Relaxed structures: Fm-3m MgSe(100) on R-3m RbTmS2(10-11)

8 cells of MgSe(100) on 4 of RbTmS2(10-11), with [01-1] along [01-1-1]; the film is strained by +3.1% and +0.0% in the plane and −0.7% along its normal. The learned potential PET-MAD placed the film on the substrate, for up to three pairs of terminations. DFT then relaxed up to 6 Å on each side of the interface, with the rest of the substrate held and the rest of the film rigid, and the same atoms of each slab alone.

The interface (56 Mg, 24 Rb, 48 S, 56 Se and 24 Tm atoms), relaxed in r2SCAN+rVV10:
208
Lattice="-1.9909 7.6913 0 -13.936 -7.6913 0 0 0 53.76" pbc="T T F"
Rb -11.97 -2.89 7.271
Rb -5.998 4.801 7.271
S -13.907 -0.579 8.264
S -9.983 -0.641 8.309
S -5.944 -0.579 8.264
S -2.019 -0.641 8.309
Tm -13.948 -6.984 9.381
Tm -7.975 0.707 9.381
Tm -11.935 0.763 9.421
Tm -3.972 0.763 9.421
S -11.961 -5.131 10.094
S -5.989 2.56 10.094
S -9.938 2.5 10.157
S -1.975 2.5 10.157
Rb -13.982 -2.689 10.828
Rb -6.018 -2.689 10.828
Rb -9.908 -2.708 10.855
Rb -3.935 4.984 10.855
S -11.956 -0.201 11.879
S -7.952 -0.197 11.87
S -3.992 -0.201 11.879
S -1.979 7.494 11.87
Tm -11.947 -6.158 12.718
Tm -9.951 1.514 12.727
Tm -5.974 1.534 12.718
Tm -1.988 1.514 12.727
S -13.936 -4.556 13.684
S -9.954 -4.556 13.684
S -7.963 3.135 13.684
S -3.982 3.135 13.684
Rb -11.945 -2.061 14.47
Rb -7.963 -2.061 14.47
Rb -3.982 -2.061 14.47
Rb -1.991 5.63 14.47
S -13.936 0.433 15.255
S -9.954 0.433 15.255
S -5.973 0.433 15.255
S -1.991 0.433 15.255
Tm -13.936 -5.649 16.175
Tm -11.945 2.042 16.175
Tm -7.963 2.042 16.175
Tm -3.982 2.042 16.175
S -11.945 -4.041 17.094
S -7.963 -4.041 17.094
S -5.973 3.65 17.094
S -1.991 3.651 17.094
Rb -13.936 -1.546 17.879
Rb -9.954 -1.546 17.879
Rb -5.973 -1.546 17.879
Rb -3.982 6.145 17.879
S -13.936 -6.743 18.665
S -11.945 0.949 18.665
S -7.963 0.949 18.665
S -3.982 0.949 18.665
Tm -11.945 -5.134 19.584
Tm -9.954 2.557 19.584
Tm -5.973 2.557 19.584
Tm -1.991 2.557 19.584
S -13.936 -3.526 20.503
S -9.954 -3.526 20.503
S -7.963 4.166 20.503
S -3.982 4.166 20.503
Rb -11.945 -1.031 21.289
Rb -7.963 -1.031 21.289
Rb -3.982 -1.031 21.289
Rb -1.991 6.661 21.289
S -11.945 -6.227 22.074
S -9.954 1.464 22.074
S -5.973 1.464 22.074
S -1.991 1.464 22.074
Tm -9.954 -4.655 22.956
Tm -13.963 -4.616 22.986
Tm -7.929 3.05 23.011
Tm -3.998 3.105 23
S -11.935 -2.967 23.867
S -7.957 -3.042 23.906
S -2 4.737 23.874
S -5.989 4.691 23.966
Rb -9.837 -0.558 24.742
Rb -6.03 -0.543 24.727
Rb -14.083 -0.418 24.755
Rb -1.924 -0.431 24.777
S -11.978 1.919 25.378
S -14.014 -5.6 25.548
S -7.918 1.917 25.504
S -3.921 2.124 25.474
Tm -12.003 -4.03 26.23
Tm -7.937 -4.176 26.278
Tm -1.983 3.863 26.377
Tm -5.963 3.592 26.502
S -13.899 -2.391 27.235
S -4.05 5.257 27.311
S -6.061 -2.692 27.361
S -9.945 -3.022 27.466
Rb -4.17 -0.12 27.482
Rb -11.551 -0.231 27.633
Se -5.6 2.683 29.41
Mg -9.862 -3.947 29.907
Mg -6.167 -3.067 29.858
Mg -14.504 -1.397 29.878
Se -9.519 2.133 29.859
Mg -4.217 5.412 29.866
Se -0.965 0.181 29.996
Se -13.228 1.258 30.002
Se -1.911 3.871 30.001
Se -8.413 -1.559 30.223
Mg -13.536 -5.146 30.326
Se -12.137 -2.544 30.297
Mg -7.077 0.697 30.274
Se -4.623 -0.906 30.356
Mg -3.297 1.571 30.373
Mg -10.664 -0.267 30.581
Mg -0.939 0.127 32.748
Se -9.795 -4.097 32.824
Se -6.03 -3.228 32.782
Mg -8.381 -1.75 32.849
Se -14.544 -1.223 32.81
Mg -13.189 1.205 32.775
Mg -9.458 2.214 32.81
Mg -1.934 4.068 32.805
Se -4.287 5.38 32.771
Se -13.552 -5.097 32.914
Mg -12.174 -2.663 32.885
Mg -4.668 -0.824 32.907
Se -7.05 0.768 32.878
Se -3.336 1.641 32.918
Se -10.802 -0.167 33.022
Mg -5.691 3.097 32.953
Mg -13.524 -5.081 35.577
Mg -9.791 -4.119 35.577
Mg -6.058 -3.158 35.577
Se -12.155 -2.677 35.577
Se -8.423 -1.716 35.577
Mg -14.52 -1.235 35.577
Se -4.69 -0.754 35.577
Mg -10.787 -0.274 35.577
Se -0.957 0.207 35.577
Mg -7.054 0.688 35.577
Se -13.151 1.169 35.577
Mg -3.321 1.649 35.577
Se -9.418 2.13 35.577
Se -5.685 3.091 35.577
Se -1.952 4.053 35.577
Mg -4.316 5.495 35.577
Se -13.524 -5.081 38.285
Se -9.791 -4.119 38.285
Se -6.058 -3.158 38.285
Mg -12.155 -2.677 38.285
Mg -8.423 -1.716 38.285
Se -14.52 -1.235 38.285
Mg -4.69 -0.754 38.285
Se -10.787 -0.274 38.285
Mg -0.957 0.207 38.285
Se -7.054 0.688 38.285
Mg -13.151 1.169 38.285
Se -3.321 1.649 38.285
Mg -9.418 2.13 38.285
Mg -5.685 3.091 38.285
Mg -1.952 4.053 38.285
Se -4.316 5.495 38.285
Mg -13.524 -5.081 40.992
Mg -9.791 -4.119 40.992
Mg -6.058 -3.158 40.992
Se -12.155 -2.677 40.992
Se -8.423 -1.716 40.992
Mg -14.52 -1.235 40.992
Se -4.69 -0.754 40.992
Mg -10.787 -0.274 40.992
Se -0.957 0.207 40.992
Mg -7.054 0.688 40.992
Se -13.151 1.169 40.992
Mg -3.321 1.649 40.992
Se -9.418 2.13 40.992
Se -5.685 3.091 40.992
Se -1.952 4.053 40.992
Mg -4.316 5.495 40.992
Se -13.524 -5.084 43.66
Se -9.791 -4.123 43.66
Se -6.058 -3.161 43.66
Se -14.519 -1.239 43.66
Se -10.786 -0.277 43.66
Se -7.053 0.684 43.66
Se -3.32 1.646 43.66
Se -4.316 5.491 43.66
Mg -12.15 -2.676 43.758
Mg -8.417 -1.715 43.758
Mg -4.684 -0.753 43.758
Mg -0.952 0.208 43.758
Mg -13.146 1.17 43.758
Mg -9.413 2.131 43.758
Mg -5.68 3.093 43.758
Mg -1.947 4.054 43.758
Mg -13.521 -5.083 46.271
Mg -9.788 -4.121 46.271
Mg -6.055 -3.16 46.271
Mg -14.516 -1.237 46.271
Mg -10.783 -0.276 46.271
Mg -7.05 0.686 46.271
Mg -3.317 1.647 46.271
Mg -4.313 5.493 46.271
Se -12.153 -2.684 46.476
Se -8.42 -1.722 46.476
Se -4.687 -0.761 46.476
Se -0.954 0.2 46.476
Se -13.148 1.162 46.476
Se -9.415 2.123 46.476
Se -5.682 3.085 46.476
Se -1.949 4.046 46.476

The strained slab of Fm-3m MgSe(100) alone (56 Mg and 56 Se atoms), relaxed in r2SCAN+rVV10:
112
Lattice="-1.9909 7.6913 0 -13.936 -7.6913 0 0 0 30.24" pbc="T T F"
Se -12.162 -2.648 6.909
Se -8.429 -1.686 6.909
Se -4.696 -0.725 6.909
Se -0.964 0.236 6.909
Se -13.158 1.198 6.909
Se -9.425 2.159 6.909
Se -5.692 3.121 6.909
Se -1.959 4.082 6.909
Mg -13.531 -5.051 7.135
Mg -9.798 -4.089 7.135
Mg -6.065 -3.128 7.135
Mg -14.527 -1.205 7.135
Mg -10.794 -0.243 7.135
Mg -7.061 0.718 7.135
Mg -3.328 1.679 7.135
Mg -4.323 5.525 7.135
Mg -12.161 -2.647 9.645
Mg -8.428 -1.686 9.645
Mg -4.696 -0.724 9.645
Mg -0.963 0.237 9.645
Mg -13.157 1.199 9.645
Mg -9.424 2.16 9.645
Mg -5.691 3.122 9.645
Mg -1.958 4.083 9.645
Se -13.53 -5.051 9.735
Se -9.797 -4.089 9.735
Se -6.065 -3.128 9.735
Se -14.526 -1.205 9.735
Se -10.793 -0.244 9.735
Se -7.06 0.718 9.735
Se -3.327 1.679 9.735
Se -4.323 5.525 9.735
Mg -13.53 -5.049 12.412
Mg -9.797 -4.087 12.412
Mg -6.064 -3.126 12.412
Se -12.161 -2.645 12.412
Se -8.428 -1.684 12.412
Mg -14.525 -1.203 12.412
Se -4.696 -0.722 12.412
Mg -10.793 -0.242 12.412
Se -0.963 0.239 12.412
Mg -7.06 0.72 12.412
Se -13.157 1.2 12.412
Mg -3.327 1.681 12.412
Se -9.424 2.162 12.412
Se -5.691 3.123 12.412
Se -1.958 4.085 12.412
Mg -4.322 5.527 12.412
Se -13.53 -5.049 15.12
Se -9.797 -4.087 15.12
Se -6.064 -3.126 15.12
Mg -12.161 -2.645 15.12
Mg -8.428 -1.684 15.12
Se -14.525 -1.203 15.12
Mg -4.696 -0.722 15.12
Se -10.793 -0.242 15.12
Mg -0.963 0.239 15.12
Se -7.06 0.72 15.12
Mg -13.157 1.2 15.12
Se -3.327 1.681 15.12
Mg -9.424 2.162 15.12
Mg -5.691 3.123 15.12
Mg -1.958 4.085 15.12
Se -4.322 5.527 15.12
Mg -13.53 -5.049 17.827
Mg -9.797 -4.087 17.827
Mg -6.064 -3.126 17.827
Se -12.161 -2.645 17.827
Se -8.428 -1.684 17.827
Mg -14.525 -1.203 17.827
Se -4.696 -0.722 17.827
Mg -10.793 -0.242 17.827
Se -0.963 0.239 17.827
Mg -7.06 0.72 17.827
Se -13.157 1.2 17.827
Mg -3.327 1.681 17.827
Se -9.424 2.162 17.827
Se -5.691 3.123 17.827
Se -1.958 4.085 17.827
Mg -4.322 5.527 17.827
Se -13.529 -5.052 20.496
Se -9.796 -4.091 20.496
Se -6.064 -3.13 20.496
Se -14.525 -1.207 20.496
Se -10.792 -0.245 20.496
Se -7.059 0.716 20.496
Se -3.326 1.677 20.496
Se -4.322 5.523 20.496
Mg -12.156 -2.644 20.593
Mg -8.423 -1.683 20.593
Mg -4.69 -0.721 20.593
Mg -0.957 0.24 20.593
Mg -13.151 1.202 20.593
Mg -9.419 2.163 20.593
Mg -5.686 3.124 20.593
Mg -1.953 4.086 20.593
Mg -13.526 -5.051 23.106
Mg -9.793 -4.089 23.106
Mg -6.061 -3.128 23.106
Mg -14.522 -1.205 23.106
Mg -10.789 -0.244 23.106
Mg -7.056 0.718 23.106
Mg -3.323 1.679 23.106
Mg -4.319 5.525 23.106
Se -12.158 -2.652 23.311
Se -8.425 -1.691 23.311
Se -4.693 -0.729 23.311
Se -0.96 0.232 23.311
Se -13.154 1.194 23.311
Se -9.421 2.155 23.311
Se -5.688 3.116 23.311
Se -1.955 4.078 23.311
